Relaxed surfaces of CdGeIn2N4 (Pmn21)

Miller indices refer to the conventional cell with roughly a = 6.9 Å, b = 6.0 Å, c = 5.6 Å. A slab's termination, or an adsorbate's site, needn't be the most stable one. Unless it was free, the lattice is the bulk crystal's, which may come from another functional.

A (110) slab (6 Cd, 6 Ge, 12 In and 24 N atoms), relaxed in r2SCAN:
48
Lattice="5.5826 0 0 0 9.1345 0 0 0 27.0694" pbc="T T F"
Cd 2.667 1.894 7.346
N 0.543 2.212 7.275
N 3.441 9.017 7.681
In 5.458 0.307 7.782
N 0.651 5.06 8.413
In 2.708 5.189 8.489
Ge 0.037 3.337 8.641
N 3.735 3.377 8.723
N 0.943 8.386 9.277
Ge 2.805 8.455 9.307
N 3.449 6.737 9.703
In 0.011 6.545 9.789
N 0.637 2.709 10.347
In 2.8 2.524 10.511
N 3.339 0.452 10.729
Cd 0.036 0.59 10.921
Cd 2.809 5.863 11.741
N 0.537 5.99 11.838
In 0.016 3.901 12.026
N 3.439 3.721 12.194
In 2.804 9.029 12.737
N 0.652 8.849 12.909
Ge 0.003 7.125 13.221
N 3.727 7.191 13.307
N 0.936 3.049 13.763
Ge 2.795 3.115 13.849
N 3.443 1.391 14.16
In 0.013 1.211 14.332
N 0.647 6.519 14.875
In 2.808 6.339 15.044
N 3.329 4.25 15.232
Cd 0.017 4.377 15.329
Cd 2.827 0.516 16.149
N 0.547 0.654 16.341
In 0.009 7.716 16.558
N 3.428 7.531 16.722
In 2.802 3.695 17.28
N 0.658 3.503 17.367
Ge 0.014 1.785 17.763
N 3.735 1.854 17.793
N 0.944 6.863 18.346
Ge 2.828 6.903 18.428
In 5.499 5.051 18.581
N 3.442 5.18 18.656
In 2.667 0.799 19.287
N 0.65 1.223 19.389
Cd 5.459 8.346 19.723
N 3.334 8.028 19.794

A (010) slab (4 Cd, 4 Ge, 8 In and 16 N atoms), relaxed in r2SCAN:
32
Lattice="5.5826 0 0 0 6.9923 0 0 0 24.655" pbc="T T F"
N 3.296 0 7.127
Cd 5.427 0 7.439
N 3.728 3.496 7.693
Ge 5.463 3.496 7.916
In 2.824 1.671 8.266
In 2.824 5.321 8.266
N 0.673 1.932 8.362
N 0.673 5.06 8.362
N 3.441 1.529 10.411
N 3.441 5.463 10.411
In 0.001 1.73 10.482
In 0.001 5.263 10.482
N 0.955 0 11.221
Ge 2.817 0 11.272
Cd 2.826 3.496 11.317
N 0.558 3.496 11.576
N 3.35 0 13.079
Cd 0.035 0 13.338
Ge 0.026 3.496 13.383
N 3.747 3.496 13.433
In 2.792 1.766 14.173
N 0.65 1.967 14.244
N 0.65 5.026 14.244
In 2.792 5.226 14.173
N 3.464 1.564 16.293
N 3.464 5.428 16.293
In 0.032 1.825 16.389
In 0.032 5.168 16.389
Ge 2.672 0 16.739
N 0.936 0 16.962
Cd 2.635 3.496 17.216
N 0.504 3.496 17.528

A (120) slab (8 Cd, 8 Ge, 16 In and 32 N atoms), relaxed in r2SCAN:
64
Lattice="5.5826 0 0 0 15.1696 0 0 0 24.6383" pbc="T T F"
N 3.735 1.393 7.288
N 0.645 3.121 7.413
In 2.716 3.182 7.532
Ge 5.48 1.502 7.573
N 3.44 7.125 7.879
In 5.456 7.514 8.091
Cd 2.694 9.18 8.182
N 0.555 9.474 8.201
N 3.316 13.109 8.205
Cd 5.459 13.162 8.482
N 0.661 0.196 8.559
In 2.827 15.078 8.59
N 3.442 4.331 9.125
In 0.004 4.18 9.23
N 0.948 6.055 9.202
Ge 2.811 6.108 9.266
Ge 0.025 10.09 9.858
In 2.821 12.052 9.948
N 3.743 10.113 9.965
N 0.671 11.828 10.101
N 3.427 0.669 10.619
In 0.001 0.862 10.597
Cd 2.813 2.844 10.798
N 0.533 2.935 10.935
N 3.344 6.734 10.963
Cd 0.039 6.836 11.204
N 0.663 9.018 11.286
In 2.822 8.799 11.381
N 3.446 13.019 11.845
In 0.016 12.781 11.921
N 0.943 14.717 11.957
Ge 2.808 14.757 12.024
Ge 0.016 3.636 12.614
N 3.735 3.676 12.682
In 2.807 5.612 12.717
N 0.655 5.374 12.793
In 0.03 9.594 13.258
N 3.454 9.375 13.352
Cd 2.831 11.557 13.434
N 3.324 0.288 13.703
N 0.553 11.659 13.676
Cd 0.022 0.379 13.84
In 2.792 2.361 14.041
N 0.636 2.554 14.02
N 3.462 6.565 14.538
In 0.029 6.341 14.69
N 0.952 8.28 14.674
Ge 2.817 8.303 14.78
Ge 0.02 12.285 15.372
N 3.739 12.337 15.436
In 2.795 14.212 15.408
N 0.651 14.062 15.513
In 0.036 3.314 16.048
N 3.453 3.027 16.079
Cd 2.667 5.23 16.157
N 0.525 5.283 16.433
N 3.347 8.919 16.437
Cd 5.485 9.213 16.456
In 2.665 10.878 16.548
N 0.648 11.268 16.759
In 5.507 0.041 17.106
Ge 2.689 1.721 17.065
N 3.436 0.102 17.226
N 0.943 1.83 17.351

A (230) slab (12 Cd, 12 Ge, 24 In and 48 N atoms), relaxed in r2SCAN:
96
Lattice="5.5826 0 0 0 24.0461 0 0 0 26.2774" pbc="T T F"
N 3.464 0.326 7.271
Cd 2.678 2.342 7.307
N 0.559 2.692 7.279
In 5.471 0.728 7.426
Ge 2.849 23.45 8.74
N 0.974 23.462 8.701
Ge 0.046 3.564 8.813
N 3.746 3.594 8.909
N 0.654 5.305 8.864
N 3.436 9.377 8.917
N 3.432 21.718 8.862
In 2.711 5.413 8.955
Cd 2.668 11.414 9.026
N 0.544 11.738 9.023
In 5.453 9.77 9.093
In 5.456 21.753 9.149
N 0.939 8.43 10.342
N 3.348 0.351 10.356
N 0.651 2.659 10.389
N 3.451 6.734 10.423
Ge 2.802 8.497 10.397
In 2.815 2.42 10.509
In 0.014 6.515 10.484
Cd 2.798 20.459 10.536
Cd 0.05 0.499 10.597
Ge 0.033 12.563 10.584
N 3.732 12.587 10.667
N 0.648 14.298 10.698
In 2.707 14.409 10.792
N 3.409 18.346 10.779
N 0.563 20.619 10.82
In 5.436 18.627 10.944
N 3.326 9.313 12.026
N 0.632 11.609 12.141
Cd 2.81 5.501 12.221
Cd 0.026 9.412 12.191
N 0.942 17.38 12.215
In 2.83 23.437 12.209
In 0.034 3.509 12.278
In 2.803 11.395 12.263
N 3.449 15.697 12.278
Ge 2.806 17.463 12.259
N 3.45 3.307 12.39
N 0.534 5.609 12.393
In 0.008 15.465 12.351
Ge 0.003 21.511 12.414
N 0.666 23.252 12.368
N 3.736 21.528 12.464
N 0.944 2.342 13.813
N 3.458 0.618 13.909
Ge 2.794 2.358 13.863
In 2.799 8.404 13.927
N 3.326 18.26 13.885
N 0.659 20.562 13.888
Ge 0.014 6.406 14.018
N 0.658 8.173 13.999
In 0.012 12.474 14.015
In 2.825 20.36 13.999
In 0.039 0.432 14.068
N 3.734 6.49 14.063
N 3.423 12.26 14.137
Cd 2.818 14.457 14.086
Cd 0.019 18.368 14.056
N 0.535 14.556 14.251
In 2.644 5.242 15.334
N 3.354 3.251 15.457
N 0.618 5.524 15.498
In 5.498 9.46 15.486
N 3.439 9.571 15.58
N 0.941 11.283 15.61
Cd 0.007 3.41 15.741
Ge 2.824 11.306 15.693
Cd 2.842 23.37 15.68
In 2.805 17.354 15.793
In 0.023 21.45 15.768
Ge 0.011 15.372 15.88
N 3.731 15.439 15.936
N 0.66 17.135 15.854
N 3.442 21.21 15.888
N 0.557 23.519 15.922
In 2.665 2.116 17.129
In 2.662 14.099 17.185
N 3.336 12.131 17.255
Cd 5.46 12.456 17.251
In 5.503 18.457 17.322
N 0.641 2.151 17.415
N 0.645 14.493 17.36
N 3.446 18.565 17.413
N 0.955 20.275 17.368
Ge 0.057 0.42 17.538
Ge 2.837 20.306 17.464
N 3.765 0.408 17.576
In 2.679 23.141 18.852
N 3.351 21.178 18.999
Cd 5.47 21.528 18.97
N 0.673 23.543 19.007

A (210) slab (8 Cd, 8 Ge, 16 In and 32 N atoms), relaxed in r2SCAN:
64
Lattice="5.5826 0 0 0 13.6775 0 0 0 24.8226" pbc="T T F"
N 0.595 11.278 7.128
N 0.918 7.649 7.321
N 0.558 1.154 7.514
N 0.631 4.195 7.601
In 2.675 4.32 7.641
In 2.572 11.132 7.585
Cd 2.687 0.943 7.657
Ge 2.593 7.715 7.777
N 3.471 6.191 8.228
Cd 0.002 9.471 8.195
N 3.369 9.261 8.313
In 0.031 12.943 8.286
Ge 0.046 2.637 8.411
In 0.017 6.067 8.357
N 3.747 2.742 8.489
N 3.482 12.772 8.621
N 0.653 2.65 10.222
N 0.957 12.7 10.298
Ge 2.803 12.774 10.392
In 2.801 2.511 10.452
Cd 2.801 6.018 10.533
N 0.543 6.203 10.497
N 0.652 9.264 10.544
In 2.798 9.413 10.46
N 3.363 0.629 11.3
Cd 0.051 0.782 11.347
N 3.467 11.267 11.267
In 0.026 4.313 11.398
Ge 0.02 7.747 11.407
In 0.04 11.147 11.408
N 3.738 7.809 11.488
N 3.455 4.184 11.645
N 0.664 7.706 13.177
N 0.947 4.081 13.334
In 2.831 0.743 13.415
Ge 2.811 4.143 13.416
In 2.818 7.577 13.424
Cd 2.843 11.108 13.476
N 0.572 11.262 13.523
N 0.676 0.623 13.555
N 3.443 2.627 14.279
N 3.334 5.687 14.326
Cd 0.01 5.872 14.29
In 0.006 2.477 14.363
In 0.01 9.379 14.37
Ge 0.012 12.793 14.431
N 3.749 12.868 14.525
N 3.444 9.24 14.601
N 0.691 12.795 16.202
N 0.955 9.148 16.334
Ge 2.837 9.253 16.412
N 0.577 2.629 16.509
In 2.809 5.823 16.466
In 2.823 12.625 16.537
Cd 2.794 2.419 16.628
N 0.679 5.7 16.595
Ge 5.384 4.175 17.046
In 5.363 0.758 17.238
In 5.467 7.57 17.182
N 3.423 7.696 17.221
Cd 5.478 10.947 17.165
N 3.349 10.736 17.308
N 3.71 4.242 17.501
N 3.386 0.612 17.694
